Relaxed structures: Ni2SnAs

In Ni2SnAs, one Sn atom in 8 was replaced by Ge, Cd or In. All runs used one cell of 32 atoms, in which the atoms and the lattice relaxed.

Ni2SnAs (Pmmn), relaxed in r2SCAN (our DFT code):
{"group": "Pmmn", "origin": 2, "cell": {"a": 3.762, "b": 5.061, "c": 6.473}, "sites": [["As", "2b", 0.25, 0.75, 0.0897], ["Ni", "4e", 0.25, 0.0036, 0.78], ["Sn", "2a", 0.25, 0.25, 0.4193]]}

Ni2SnAs (Pmmn), relaxed in PBEsol (our DFT code):
{"group": "Pmmn", "origin": 2, "cell": {"a": 3.757, "b": 5.009, "c": 6.448}, "sites": [["As", "2b", 0.25, 0.75, 0.0906], ["Ni", "4e", 0.25, 0.0034, 0.78], ["Sn", "2a", 0.25, 0.25, 0.419]]}

Ni2SnAs (Pmmn), relaxed in N12 (VASP):
{"group": "Pmmn", "origin": 2, "cell": {"a": 3.723, "b": 5.101, "c": 6.277}, "sites": [["As", "2b", 0.25, 0.75, 0.0976], ["Ni", "4e", 0.25, 0.0035, 0.7865], ["Sn", "2a", 0.25, 0.25, 0.4181]]}

Ni2SnAs (Pmmn), relaxed in HSE06 (our DFT code):
{"group": "Pmmn", "origin": 2, "cell": {"a": 3.711, "b": 5.149, "c": 6.386}, "sites": [["As", "2b", 0.25, 0.75, 0.0892], ["Ni", "4e", 0.25, 0.0041, 0.781], ["Sn", "2a", 0.25, 0.25, 0.4189]]}

Ge substituting for Sn in Ni2SnAs (Pmmn), 1 in 8, relaxed in r2SCAN (our DFT code):
{"group": "Fmm2", "cell": {"a": 10.097, "b": 14.984, "c": 12.877}, "sites": [["As", "8b", 0.25, 0.25, 0.4534], ["As", "8c", 0, 0.1246, 0.0463], ["As", "8c", 0, 0.1249, 0.5435], ["As", "8d", 0.2418, 0, 0.9574], ["Ge", "4a", 0, 0, 0.2905], ["Ni", "8d", 0.1204, 0, 0.1181], ["Ni", "8d", 0.1242, 0, 0.6088], ["Ni", "16e", 0.1235, 0.2498, 0.6092], ["Ni", "16e", 0.1243, 0.117, 0.3865], ["Ni", "16e", 0.127, 0.1269, 0.89], ["Sn", "4a", 0, 0, 0.7906], ["Sn", "8c", 0, 0.2473, 0.2906], ["Sn", "16e", 0.2493, 0.1251, 0.7099]]}

Ge substituting for Sn in Ni2SnAs (Pmmn), 1 in 8, relaxed in PBEsol (our DFT code):
{"group": "Fmm2", "cell": {"a": 9.992, "b": 14.966, "c": 12.831}, "sites": [["As", "8b", 0.25, 0.25, 0.4529], ["As", "8c", 0, 0.1243, 0.0466], ["As", "8c", 0, 0.1252, 0.5438], ["As", "8d", 0.241, 0, 0.9572], ["Ge", "4a", 0, 0, 0.2907], ["Ni", "8d", 0.1206, 0, 0.1186], ["Ni", "8d", 0.1243, 0, 0.6086], ["Ni", "16e", 0.1235, 0.2499, 0.6092], ["Ni", "16e", 0.1246, 0.1167, 0.3867], ["Ni", "16e", 0.1267, 0.127, 0.8897], ["Sn", "4a", 0, 0, 0.7904], ["Sn", "8c", 0, 0.2469, 0.2908], ["Sn", "16e", 0.2492, 0.1252, 0.7098]]}

Ge substituting for Sn in Ni2SnAs (Pmmn), 1 in 8, relaxed in N12 (VASP):
{"group": "Fmm2", "cell": {"a": 10.189, "b": 14.789, "c": 12.495}, "sites": [["As", "8b", 0.25, 0.25, 0.4496], ["As", "8c", 0, 0.1232, 0.0493], ["As", "8c", 0, 0.1272, 0.5471], ["As", "8d", 0.2297, 0, 0.9552], ["Ge", "4a", 0, 0, 0.2919], ["Ni", "8d", 0.1195, 0, 0.1204], ["Ni", "8d", 0.1247, 0, 0.5989], ["Ni", "16e", 0.1236, 0.2484, 0.1066], ["Ni", "16e", 0.1245, 0.1291, 0.8905], ["Ni", "16e", 0.1265, 0.1119, 0.3924], ["Sn", "4a", 0, 0, 0.7866], ["Sn", "8c", 0, 0.2423, 0.2922], ["Sn", "16e", 0.2472, 0.125, 0.7096]]}

Ge substituting for Sn in Ni2SnAs (Pmmn), 1 in 8, relaxed in HSE06 (our DFT code):
{"group": "Fmm2", "cell": {"a": 10.272, "b": 14.773, "c": 12.71}, "sites": [["As", "8b", 0.25, 0.25, 0.4535], ["As", "8c", 0, 0.1245, 0.0459], ["As", "8c", 0, 0.125, 0.5435], ["As", "8d", 0.2416, 0, 0.9578], ["Ge", "4a", 0, 0, 0.291], ["Ni", "8d", 0.1202, 0, 0.1175], ["Ni", "8d", 0.1238, 0, 0.6082], ["Ni", "16e", 0.1233, 0.25, 0.1088], ["Ni", "16e", 0.1249, 0.1172, 0.3874], ["Ni", "16e", 0.1267, 0.1269, 0.8903], ["Sn", "4a", 0, 0, 0.7905], ["Sn", "8c", 0, 0.2469, 0.2905], ["Sn", "16e", 0.2492, 0.1251, 0.7098]]}

Cd substituting for Sn in Ni2SnAs (Pmmn), 1 in 8, relaxed in r2SCAN (our DFT code):
{"group": "Fmm2", "cell": {"a": 10.082, "b": 14.992, "c": 13.03}, "sites": [["As", "8b", 0.25, 0.25, 0.4569], ["As", "8c", 0, 0.1242, 0.5439], ["As", "8c", 0, 0.1254, 0.0454], ["As", "8d", 0.2424, 0, 0.4529], ["Cd", "4a", 0, 0, 0.286], ["Ni", "8d", 0.1228, 0, 0.6114], ["Ni", "8d", 0.1257, 0, 0.1022], ["Ni", "16e", 0.1235, 0.2481, 0.6108], ["Ni", "16e", 0.1269, 0.1243, 0.8914], ["Ni", "16e", 0.1272, 0.1278, 0.3913], ["Sn", "4a", 0, 0, 0.7904], ["Sn", "8c", 0, 0.2495, 0.79], ["Sn", "16e", 0.2459, 0.1237, 0.211]]}

Cd substituting for Sn in Ni2SnAs (Pmmn), 1 in 8, relaxed in PBEsol (our DFT code):
{"group": "Fmm2", "cell": {"a": 9.985, "b": 14.959, "c": 12.978}, "sites": [["As", "8b", 0.25, 0.25, 0.4566], ["As", "8c", 0, 0.1241, 0.5442], ["As", "8c", 0, 0.1259, 0.0459], ["As", "8d", 0.2417, 0, 0.4525], ["Cd", "4a", 0, 0, 0.2855], ["Ni", "8d", 0.1229, 0, 0.6117], ["Ni", "8d", 0.1255, 0, 0.1018], ["Ni", "16e", 0.1237, 0.2479, 0.611], ["Ni", "16e", 0.1267, 0.1277, 0.3909], ["Ni", "16e", 0.127, 0.1242, 0.8917], ["Sn", "4a", 0, 0, 0.7907], ["Sn", "8c", 0, 0.249, 0.7901], ["Sn", "16e", 0.2455, 0.1234, 0.211]]}

Cd substituting for Sn in Ni2SnAs (Pmmn), 1 in 8, relaxed in N12 (VASP):
{"group": "Fmm2", "cell": {"a": 10.297, "b": 14.822, "c": 12.485}, "sites": [["As", "8b", 0.25, 0.25, 0.4526], ["As", "8c", 0, 0.1232, 0.5478], ["As", "8c", 0, 0.1272, 0.0522], ["As", "8d", 0.2311, 0, 0.4466], ["Cd", "4a", 0, 0, 0.2814], ["Ni", "8d", 0.1218, 0, 0.6111], ["Ni", "8d", 0.1269, 0, 0.0899], ["Ni", "16e", 0.1234, 0.2466, 0.6078], ["Ni", "16e", 0.1251, 0.1303, 0.3923], ["Ni", "16e", 0.1296, 0.1205, 0.8998], ["Sn", "4a", 0, 0, 0.7943], ["Sn", "8c", 0, 0.2443, 0.7925], ["Sn", "16e", 0.2453, 0.1234, 0.2098]]}

Cd substituting for Sn in Ni2SnAs (Pmmn), 1 in 8, relaxed in HSE06 (our DFT code):
{"group": "Fmm2", "cell": {"a": 10.387, "b": 14.655, "c": 12.826}, "sites": [["As", "8b", 0.25, 0.25, 0.4578], ["As", "8c", 0, 0.1238, 0.5429], ["As", "8c", 0, 0.1253, 0.0452], ["As", "8d", 0.2401, 0, 0.4533], ["Cd", "4a", 0, 0, 0.2847], ["Ni", "8d", 0.1225, 0, 0.6114], ["Ni", "8d", 0.1258, 0, 0.0999], ["Ni", "16e", 0.1231, 0.2479, 0.6098], ["Ni", "16e", 0.1273, 0.1285, 0.3916], ["Ni", "16e", 0.128, 0.1237, 0.8932], ["Sn", "4a", 0, 0, 0.7908], ["Sn", "8c", 0, 0.2486, 0.7897], ["Sn", "16e", 0.2466, 0.1238, 0.2114]]}

In substituting for Sn in Ni2SnAs (Pmmn), 1 in 8, relaxed in r2SCAN (our DFT code):
{"group": "Fmm2", "cell": {"a": 10.1, "b": 15.033, "c": 12.985}, "sites": [["As", "8b", 0.25, 0.25, 0.4561], ["As", "8c", 0, 0.1245, 0.5443], ["As", "8c", 0, 0.1253, 0.0453], ["As", "8d", 0.2455, 0, 0.4538], ["In", "4a", 0, 0, 0.2884], ["Ni", "8d", 0.1231, 0, 0.6108], ["Ni", "8d", 0.1244, 0, 0.1058], ["Ni", "16e", 0.1233, 0.2489, 0.6104], ["Ni", "16e", 0.1269, 0.1268, 0.3906], ["Ni", "16e", 0.127, 0.1245, 0.8909], ["Sn", "4a", 0, 0, 0.7905], ["Sn", "8c", 0, 0.2495, 0.7902], ["Sn", "16e", 0.248, 0.1244, 0.2103]]}

In substituting for Sn in Ni2SnAs (Pmmn), 1 in 8, relaxed in PBEsol (our DFT code):
{"group": "Fmm2", "cell": {"a": 10.003, "b": 15.007, "c": 12.932}, "sites": [["As", "8b", 0.25, 0.25, 0.4557], ["As", "8c", 0, 0.1244, 0.5447], ["As", "8c", 0, 0.1255, 0.0457], ["As", "8d", 0.2453, 0, 0.4534], ["In", "4a", 0, 0, 0.2883], ["Ni", "8d", 0.1231, 0, 0.611], ["Ni", "8d", 0.1244, 0, 0.1056], ["Ni", "16e", 0.1234, 0.2489, 0.6105], ["Ni", "16e", 0.1267, 0.1267, 0.3904], ["Ni", "16e", 0.1269, 0.1245, 0.891], ["Sn", "4a", 0, 0, 0.7908], ["Sn", "8c", 0, 0.2493, 0.7904], ["Sn", "16e", 0.2479, 0.1243, 0.2101]]}

In substituting for Sn in Ni2SnAs (Pmmn), 1 in 8, relaxed in N12 (VASP):
{"group": "Fmm2", "cell": {"a": 10.257, "b": 14.876, "c": 12.497}, "sites": [["As", "8b", 0.25, 0.25, 0.4515], ["As", "8c", 0, 0.124, 0.5488], ["As", "8c", 0, 0.1261, 0.0508], ["As", "8d", 0.2409, 0, 0.4485], ["In", "4a", 0, 0, 0.2873], ["Ni", "8d", 0.1226, 0, 0.6087], ["Ni", "8d", 0.1249, 0, 0.0987], ["Ni", "16e", 0.1233, 0.2483, 0.607], ["Ni", "16e", 0.126, 0.1278, 0.393], ["Ni", "16e", 0.128, 0.123, 0.8964], ["Sn", "4a", 0, 0, 0.7928], ["Sn", "8c", 0, 0.2474, 0.7917], ["Sn", "16e", 0.2479, 0.1243, 0.2092]]}

In substituting for Sn in Ni2SnAs (Pmmn), 1 in 8, relaxed in HSE06 (our DFT code):
{"group": "Fmm2", "cell": {"a": 10.338, "b": 14.751, "c": 12.811}, "sites": [["As", "8b", 0.25, 0.25, 0.4567], ["As", "8c", 0, 0.1243, 0.5436], ["As", "8c", 0, 0.1252, 0.0448], ["As", "8d", 0.2448, 0, 0.4542], ["In", "4a", 0, 0, 0.2879], ["Ni", "8d", 0.1228, 0, 0.6105], ["Ni", "8d", 0.1242, 0, 0.1046], ["Ni", "16e", 0.123, 0.2488, 0.6097], ["Ni", "16e", 0.1272, 0.127, 0.3912], ["Ni", "16e", 0.1275, 0.1244, 0.8918], ["Sn", "4a", 0, 0, 0.7905], ["Sn", "8c", 0, 0.2493, 0.7901], ["Sn", "16e", 0.2482, 0.1244, 0.2105]]}
